Relaxed structures: R-3m KSmS2(0001) on P42/nmc ZrO2(101)

6 cells of KSmS2(0001) on 4 of ZrO2(101), with [10-10] along [1-1-1]; the film is strained by +2.5% and +0.9% in the plane and −1.0% along its normal. The learned potential PET-MAD placed the film on the substrate, for up to three pairs of terminations. DFT then relaxed up to 6 Å on each side of the interface, with the rest of the substrate held and the rest of the film rigid, and the same atoms of each slab alone.

The interface (18 K, 112 O, 36 S, 18 Sm and 56 Zr atoms), relaxed in r2SCAN+rVV10:
240
Lattice="3.5958 6.3232 0 -10.7875 6.3232 0 0 0 56" pbc="T T F"
O -9.009 5.756 6.592
O -5.413 5.756 6.592
O -1.818 5.756 6.592
O 1.778 5.756 6.592
O -3.594 2.259 6.807
O 0.002 2.259 6.807
O -7.19 8.582 6.807
O -3.594 8.582 6.807
Zr -1.803 1.315 7.421
Zr -8.994 7.638 7.421
Zr -5.399 7.638 7.421
Zr -1.803 7.638 7.421
Zr -7.173 4.576 7.538
Zr -3.577 4.576 7.538
Zr 0.019 4.576 7.538
Zr -7.173 10.899 7.538
O -5.387 3.701 8.11
O -1.791 3.701 8.11
O 1.805 3.701 8.11
O -5.387 10.024 8.11
O -0.009 0.112 8.369
O -7.2 6.436 8.369
O -3.604 6.436 8.369
O -0.009 6.436 8.369
O -1.803 1.536 9.506
O -8.995 7.86 9.506
O -5.399 7.86 9.506
O -1.803 7.86 9.506
O -7.187 4.298 9.773
O -3.591 4.298 9.773
O 0.005 4.298 9.773
O -7.187 10.621 9.773
Zr 0.002 0.289 10.421
Zr -5.392 3.415 10.366
Zr -1.796 3.415 10.366
Zr 1.799 3.415 10.366
Zr -7.19 6.612 10.421
Zr -3.594 6.612 10.421
Zr 0.002 6.612 10.421
Zr -5.392 9.738 10.366
O -8.988 5.743 10.993
O -5.393 5.743 10.993
O -1.797 5.743 10.993
O 1.799 5.743 10.993
O -3.597 2.171 11.272
O -0.001 2.171 11.272
O -7.193 8.495 11.272
O -3.597 8.495 11.272
O -5.394 3.611 12.456
O -1.798 3.611 12.456
O 1.798 3.611 12.456
O -5.394 9.934 12.456
O 0 0.022 12.75
O -7.192 6.346 12.75
O -3.596 6.346 12.75
O 0 6.346 12.75
Zr -3.596 2.328 13.342
Zr 0 2.328 13.342
Zr -8.99 5.489 13.342
Zr -5.394 5.489 13.342
Zr -1.798 5.489 13.342
Zr 1.798 5.489 13.342
Zr -7.192 8.651 13.342
Zr -3.596 8.651 13.342
O -1.798 1.471 13.934
O -8.99 7.795 13.934
O -5.394 7.795 13.934
O -1.798 7.795 13.934
O -3.596 4.206 14.229
O 0 4.206 14.229
O -7.192 10.53 14.229
O -3.596 10.53 14.229
O -8.99 5.655 15.413
O -5.394 5.655 15.413
O -1.798 5.655 15.413
O 1.798 5.655 15.413
O 0 2.067 15.708
O -7.192 8.39 15.708
O -3.596 8.39 15.708
O 0 8.39 15.708
Zr -1.798 1.211 16.3
Zr -7.192 4.372 16.3
Zr -3.596 4.372 16.3
Zr 0 4.372 16.3
Zr -8.99 7.534 16.3
Zr -5.394 7.534 16.3
Zr -1.798 7.534 16.3
Zr -7.192 10.696 16.3
O -5.394 3.516 16.892
O -1.798 3.516 16.892
O 1.798 3.516 16.892
O -5.394 9.839 16.892
O -7.192 6.251 17.187
O -3.596 6.251 17.187
O 0 6.251 17.187
O -7.192 12.575 17.187
O -1.798 1.377 18.371
O -8.99 7.7 18.371
O -5.394 7.7 18.371
O -1.798 7.7 18.371
O -3.596 4.112 18.666
O 0 4.112 18.666
O -7.192 10.435 18.666
O -3.596 10.435 18.666
Zr 0 0.094 19.258
Zr -5.394 3.256 19.258
Zr -1.798 3.256 19.258
Zr 1.798 3.256 19.258
Zr -7.192 6.417 19.258
Zr -3.596 6.417 19.258
Zr 0 6.417 19.258
Zr -5.394 9.579 19.258
O -8.99 5.561 19.85
O -5.394 5.561 19.85
O -1.798 5.561 19.85
O 1.798 5.561 19.85
O 0 1.973 20.145
O -7.192 8.296 20.145
O -3.596 8.296 20.145
O 0 8.296 20.145
O -5.393 3.417 21.341
O -1.83 3.406 21.346
O 1.789 3.399 21.328
O -5.407 9.74 21.329
O 0.008 6.148 21.595
O -7.179 6.216 21.63
O -3.589 6.157 21.601
O -7.2 12.496 21.627
Zr 0.004 2.147 22.244
Zr -3.602 2.183 22.239
Zr -8.978 5.303 22.181
Zr -5.394 5.33 22.23
Zr -1.788 5.307 22.16
Zr 1.802 5.27 22.185
Zr -7.163 8.473 22.244
Zr -3.529 8.532 22.219
O -8.99 7.621 22.838
O -1.769 7.556 22.82
O -5.301 7.651 22.85
O -1.827 1.278 22.856
O -0.005 4.032 23.095
O -3.682 4.072 23.118
O -7.226 10.343 23.106
O -3.607 10.418 23.058
O -1.807 5.412 24.23
O 1.781 5.443 24.243
O -9.048 5.459 24.21
O -5.517 5.563 24.286
O -0.029 1.89 24.515
O -7.137 8.109 24.485
O -3.454 8.351 24.506
O -0.029 8.288 24.557
Zr 1.801 7.311 25.049
Zr -1.737 7.214 25.096
Zr -8.93 7.336 25.071
Zr -5.198 7.499 25.056
Zr -0.011 4.205 25.175
Zr -7.207 4.345 25.175
Zr -3.637 4.259 25.185
Zr -7.213 10.598 25.187
O 1.803 3.267 25.74
O -5.398 9.607 25.733
O -1.818 3.339 25.86
O -5.394 3.554 25.946
O -3.596 6.231 25.927
O -0.044 6.138 25.955
O -7.267 12.452 26.023
O -7.55 6.08 26.157
K -2.23 2.51 28.628
K -5.843 4.657 28.597
K -9.445 6.561 28.585
S -1.069 8.803 30.349
S -1.083 4.543 30.413
S -4.671 6.665 30.418
S 2.526 6.679 30.359
S -8.277 8.737 30.374
S -4.656 10.876 30.385
Sm 0.104 6.647 31.826
Sm -3.489 8.75 31.838
Sm -7.097 10.841 31.824
Sm 0.132 2.463 31.887
Sm -3.465 4.583 31.902
Sm -7.067 6.686 31.899
S 1.317 4.572 33.342
S -2.298 2.429 33.352
S -5.889 4.541 33.362
S -9.497 6.641 33.35
S -2.27 6.684 33.354
S -5.881 8.789 33.353
K -1.099 4.557 35.454
K -4.695 6.665 35.454
K 2.497 6.665 35.454
K -8.291 8.772 35.454
K -1.099 8.772 35.454
K -4.695 10.88 35.454
S 0.1 2.451 37.568
S -3.496 4.559 37.568
S -7.092 6.666 37.568
S 0.1 6.666 37.568
S -3.496 8.774 37.568
S -7.092 10.882 37.568
Sm -2.298 2.449 39.061
Sm -5.893 4.557 39.061
Sm 1.298 4.557 39.061
Sm -9.489 6.665 39.061
Sm -2.298 6.665 39.061
Sm -5.893 8.772 39.061
S -1.099 4.557 40.558
S -4.694 6.665 40.558
S 2.497 6.665 40.558
S -8.29 8.772 40.558
S -1.099 8.772 40.558
S -4.694 10.88 40.558
K 0.099 2.449 42.67
K -3.497 4.557 42.67
K -7.092 6.665 42.67
K 0.099 6.665 42.67
K -3.497 8.772 42.67
K -7.092 10.88 42.67
S -2.29 2.472 44.774
S 1.281 4.537 44.775
S -5.886 4.58 44.774
S -2.315 6.645 44.775
S -9.482 6.687 44.774
S -5.91 8.753 44.775
Sm -1.093 4.586 46.237
Sm 2.477 6.644 46.16
Sm -4.689 6.694 46.237
Sm -8.284 8.801 46.237
Sm -1.119 8.752 46.16
Sm -4.715 10.86 46.16
S 0.075 2.425 47.647
S -3.521 4.532 47.647
S -7.117 6.64 47.647
S 0.097 6.684 47.591
S -3.499 8.792 47.591
S -7.095 10.9 47.591
K -2.344 2.42 49.428
K -5.94 4.527 49.428
K -9.536 6.635 49.428

The strained slab of R-3m KSmS2(0001) alone (18 K, 36 S and 18 Sm atoms), relaxed in r2SCAN+rVV10:
72
Lattice="3.5958 6.3232 0 -10.7875 6.3232 0 0 0 34.56" pbc="T T F"
K -2.238 2.491 6.821
K -5.834 4.598 6.821
K -9.431 6.707 6.821
S -1.081 4.545 8.63
S -4.677 6.652 8.629
S 2.536 6.698 8.569
S -8.273 8.76 8.63
S -1.06 8.805 8.569
S -4.656 10.913 8.569
Sm 0.104 6.647 10.043
Sm -3.492 8.755 10.043
Sm -7.087 10.863 10.043
Sm 0.132 2.479 10.123
Sm -3.464 4.586 10.122
Sm -7.06 6.694 10.122
S -2.299 2.433 11.571
S -5.894 4.54 11.571
S 1.324 4.589 11.561
S -9.49 6.648 11.571
S -2.272 6.697 11.56
S -5.868 8.804 11.56
K -1.094 4.566 13.667
K -4.69 6.673 13.667
K 2.501 6.673 13.667
K -8.286 8.781 13.667
K -1.094 8.781 13.667
K -4.69 10.889 13.667
S 0.105 2.46 15.781
S -3.491 4.567 15.781
S -7.087 6.675 15.781
S 0.105 6.675 15.781
S -3.491 8.783 15.781
S -7.087 10.891 15.781
Sm -2.293 2.458 17.274
Sm -5.888 4.566 17.274
Sm 1.303 4.566 17.274
Sm -9.484 6.673 17.274
Sm -2.293 6.673 17.274
Sm -5.888 8.781 17.274
S -1.094 4.566 18.77
S -4.69 6.674 18.77
S 2.502 6.674 18.77
S -8.285 8.781 18.77
S -1.094 8.781 18.77
S -4.689 10.889 18.77
K 0.104 2.458 20.883
K -3.492 4.566 20.883
K -7.088 6.673 20.883
K 0.104 6.673 20.883
K -3.492 8.781 20.883
K -7.088 10.889 20.883
S -2.285 2.481 22.987
S 1.286 4.546 22.988
S -5.881 4.588 22.987
S -9.477 6.696 22.987
S -2.31 6.654 22.988
S -5.906 8.762 22.988
Sm -1.088 4.595 24.449
Sm -4.684 6.702 24.449
Sm 2.482 6.653 24.373
Sm -8.28 8.81 24.449
Sm -1.114 8.761 24.373
Sm -4.71 10.868 24.373
S 0.102 6.693 25.804
S -3.494 8.801 25.804
S -7.09 10.909 25.804
S 0.079 2.433 25.86
S -3.516 4.541 25.86
S -7.112 6.649 25.86
K -2.34 2.429 27.641
K -5.935 4.536 27.641
K -9.531 6.644 27.641
